Relaxed point defects in ScCuO2 (P63/mmc)

Each is one defect in a periodic cell, named by the atoms that it adds and removes. Nearby atoms may have rearranged, and its site needn't be the most stable one. Unless it was free, the lattice is the bulk crystal's, which may come from another functional.

One interstitial O atom (Cu6O13Sc6, net moment 2 μB), relaxed in r2SCAN with the lattice free:
25
Lattice="-4.8466 -2.7982 0 4.8466 -2.7982 0 0 0 11.271" pbc="T T T"
Sc -1.633 -2.789 0.338
O 0.108 -3.794 1.012
O 3.213 -3.577 1.012
O 1.472 -0.996 1.012
Cu 0.068 -3.771 2.845
Cu 3.213 -3.623 2.845
O -1.633 -2.789 2.845
Cu 1.512 -0.973 2.845
O 0.108 -3.794 4.678
O 3.213 -3.577 4.678
O 1.472 -0.996 4.678
Sc -1.633 -2.789 5.352
Sc 1.598 -2.789 5.812
Sc 4.829 -2.789 5.812
O -1.633 -4.548 6.663
O -3.157 -1.909 6.663
O -0.11 -1.909 6.663
Cu -1.633 -4.459 8.48
Cu -3.079 -1.954 8.48
Cu -0.187 -1.954 8.48
O -1.633 -4.548 10.298
O -3.157 -1.909 10.298
O -0.11 -1.909 10.298
Sc 1.598 -2.789 11.149
Sc 4.829 -2.789 11.149
